Relaxed structures: Fm-3m RbI(110) on R-3m RbTmO2(10-14)

2 cells of RbI(110) on 3 of RbTmO2(10-14), with [001] along [20-2-1]; the film is strained by +3.4% and −1.3% in the plane and +0.6% along its normal. The learned potential PET-MAD placed the film on the substrate, for up to three pairs of terminations. DFT then relaxed up to 6 Å on each side of the interface, with the rest of the substrate held and the rest of the film rigid, and the same atoms of each slab alone.

The interface (14 I, 48 O, 38 Rb and 24 Tm atoms), relaxed in r2SCAN+rVV10:
124
Lattice="0 7.5617 0 -10.2098 0 0 0 0 50.4" pbc="T T F"
Rb -8.501 4.292 6.696
Rb -5.098 4.292 6.696
Rb -1.694 4.292 6.696
O -6.809 6.624 7.01
O -3.406 6.624 7.01
O -0.003 6.624 7.01
Tm -8.509 0.462 7.285
Tm -5.106 0.462 7.285
Tm -1.703 0.462 7.285
O -6.808 2.032 7.394
O -3.405 2.032 7.394
O -0.001 2.032 7.394
O -8.509 0.632 9.47
O -5.105 0.632 9.47
O -1.702 0.632 9.47
Tm -6.807 2.183 9.678
Tm -3.404 2.183 9.678
Tm -0.001 2.183 9.678
Rb -10.207 5.848 9.679
Rb -6.804 5.848 9.679
Rb -3.401 5.848 9.679
O -8.509 3.636 9.966
O -5.106 3.636 9.966
O -1.703 3.636 9.966
O -6.806 2.214 12.032
O -3.403 2.214 12.032
O 0 2.214 12.032
Tm -8.508 3.684 12.287
Tm -5.105 3.684 12.287
Tm -1.702 3.684 12.287
Rb -8.508 7.465 12.287
Rb -5.105 7.465 12.287
Rb -1.702 7.465 12.287
O -6.806 5.154 12.543
O -3.403 5.154 12.543
O 0 5.154 12.543
O -8.508 3.746 14.55
O -5.105 3.746 14.55
O -1.702 3.746 14.55
Rb -6.806 1.435 14.805
Rb -3.403 1.435 14.805
Rb 0 1.435 14.805
Tm -6.806 5.216 14.805
Tm -3.403 5.216 14.805
Tm 0 5.216 14.805
O -8.508 6.686 15.061
O -5.105 6.686 15.061
O -1.702 6.686 15.061
O -6.806 5.277 17.068
O -3.403 5.277 17.068
O 0 5.277 17.068
Rb -8.508 2.967 17.323
Rb -5.105 2.967 17.323
Rb -1.702 2.967 17.323
Tm -8.508 6.748 17.323
Tm -5.105 6.748 17.323
Tm -1.702 6.748 17.323
O -6.806 0.656 17.579
O -3.403 0.656 17.579
O 0 0.656 17.579
O -8.508 6.809 19.586
O -5.105 6.809 19.586
O -1.702 6.809 19.586
Tm -6.806 0.718 19.842
Tm -3.403 0.718 19.842
Tm 0 0.718 19.842
Rb -6.806 4.498 19.842
Rb -3.403 4.498 19.842
Rb 0 4.498 19.842
O -8.508 2.188 20.097
O -5.105 2.188 20.097
O -1.702 2.188 20.097
O -6.806 0.803 22.093
O -3.402 0.797 22.112
O -0.001 0.797 22.112
Tm -8.5 2.227 22.361
Tm -5.114 2.228 22.36
Tm -1.701 2.228 22.351
Rb -1.701 6.089 22.432
Rb -8.495 6.133 22.481
Rb -5.119 6.132 22.48
O -3.402 3.745 22.631
O -0.001 3.746 22.63
O -6.806 3.772 22.622
O -8.481 2.333 24.558
O -5.133 2.332 24.557
O -1.7 2.305 24.569
Tm -6.806 3.836 24.759
Tm -3.399 3.777 24.77
Tm -0.004 3.78 24.769
Rb -3.385 0.115 25.126
Rb -0.018 0.117 25.142
O -1.703 5.141 25.168
O -8.531 5.161 25.227
O -5.08 5.16 25.227
Rb -6.803 0.251 25.578
Rb -9.338 5.498 27.981
Rb -4.206 5.505 27.969
I -9.312 1.836 28.116
I -4.238 1.845 28.107
Rb -1.671 1.881 30.646
I -6.77 5.707 30.556
I -1.67 5.666 30.604
Rb -6.772 1.923 30.668
I -9.326 1.929 33.222
I -4.221 1.929 33.222
Rb -9.326 5.71 33.222
Rb -4.221 5.71 33.222
Rb -6.773 1.929 35.824
Rb -1.668 1.929 35.824
I -6.773 5.71 35.824
I -1.668 5.71 35.824
I -9.326 1.929 38.425
I -4.221 1.929 38.425
Rb -9.326 5.71 38.425
Rb -4.221 5.71 38.425
Rb -6.771 1.933 41.066
Rb -1.666 1.933 41.066
I -6.774 5.712 41.072
I -1.669 5.712 41.072
Rb -9.324 5.71 43.517
Rb -4.219 5.71 43.517
I -9.325 1.933 43.593
I -4.22 1.933 43.593

The strained slab of Fm-3m RbI(110) alone (14 I and 14 Rb atoms), relaxed in r2SCAN+rVV10:
28
Lattice="0 7.5617 0 -10.2098 0 0 0 0 28.8" pbc="T T F"
I -9.324 1.984 6.62
I -4.219 1.984 6.62
Rb -9.324 5.763 6.702
Rb -4.219 5.763 6.702
Rb -6.772 1.982 9.148
Rb -1.667 1.982 9.148
I -6.772 5.764 9.184
I -1.667 5.764 9.184
I -9.325 1.981 11.798
I -4.22 1.981 11.798
Rb -9.325 5.762 11.798
Rb -4.22 5.762 11.798
Rb -6.772 1.981 14.399
Rb -1.667 1.981 14.399
I -6.772 5.762 14.399
I -1.667 5.762 14.399
I -9.325 1.981 17
I -4.22 1.981 17
Rb -9.325 5.762 17
Rb -4.22 5.762 17
Rb -6.77 1.985 19.642
Rb -1.665 1.985 19.642
I -6.773 5.764 19.648
I -1.668 5.764 19.648
Rb -9.323 5.762 22.092
Rb -4.218 5.762 22.092
I -9.324 1.985 22.168
I -4.219 1.985 22.168
